Relaxed point defects in Ra3Ge2Si2Se (I4cm)

Each is one defect in a periodic cell, named by the atoms that it adds and removes. Nearby atoms may have rearranged, and its site needn't be the most stable one. Unless it was free, the lattice is the bulk crystal's, which may come from another functional.

One Se vacancy (Ge16Ra24Se7Si16), relaxed in r2SCAN+rVV10:
63
Lattice="-8.9848 -8.9848 0 8.9848 -8.9848 0 0 -17.9695 13.0726" pbc="T T T"
Se -4.492 -13.477 0.001
Se 4.492 -13.477 0.001
Se 0 -8.985 0.002
Ge 3.547 -17.048 2.419
Ge -0.921 -14.422 2.419
Ge 0.932 -12.555 2.426
Ge -8.063 -12.532 2.419
Ge -3.57 -9.916 2.426
Ge 5.437 -9.906 2.419
Ge 3.57 -8.053 2.426
Ge -0.932 -5.414 2.426
Ra 0 -17.97 3.247
Ra -4.492 -13.477 3.269
Ra 4.492 -13.477 3.269
Ra 0 -8.985 3.268
Si -0.867 -21.588 4.1
Si 3.619 -18.837 4.1
Si -3.619 -17.102 4.1
Si 5.35 -17.101 4.096
Si 0.867 -14.351 4.1
Si -8.116 -14.334 4.096
Si -0.869 -12.62 4.096
Si 3.635 -9.853 4.096
Se 0 -26.954 6.539
Ra -1.601 -24.061 6.507
Se -4.492 -22.462 6.538
Se 4.492 -22.462 6.538
Ra 1.603 -20.858 6.506
Ra -2.889 -19.573 6.506
Ra 6.092 -19.571 6.507
Se 0 -17.97 6.536
Ra -6.092 -16.368 6.507
Ra 2.889 -16.366 6.506
Ra -1.603 -15.081 6.506
Ra 1.601 -11.878 6.507
Ge -3.575 -26.024 8.979
Ge 0.93 -23.379 8.979
Ge -0.93 -21.525 8.973
Ge 8.055 -21.545 8.979
Ge -5.41 -18.9 8.979
Ge 3.556 -18.899 8.973
Ge -3.556 -17.04 8.973
Ge 0.93 -14.414 8.973
Ra 0 -26.954 9.81
Ra -4.492 -22.462 9.809
Ra 4.492 -22.462 9.809
Ra 0 -17.97 9.828
Si 0.87 -30.59 10.65
Si -3.636 -27.824 10.65
Si -5.377 -26.095 10.654
Si 3.636 -26.085 10.65
Si -0.87 -23.318 10.65
Si 8.125 -23.347 10.654
Si 0.86 -21.577 10.654
Si -3.607 -18.829 10.654
Ra 1.594 -33.062 13.044
Ra -1.609 -29.84 13.042
Ra 2.886 -28.563 13.042
Ra -6.108 -28.548 13.044
Ra 6.108 -25.361 13.044
Ra -2.886 -25.346 13.042
Ra 1.609 -24.069 13.042
Ra -1.594 -20.846 13.044
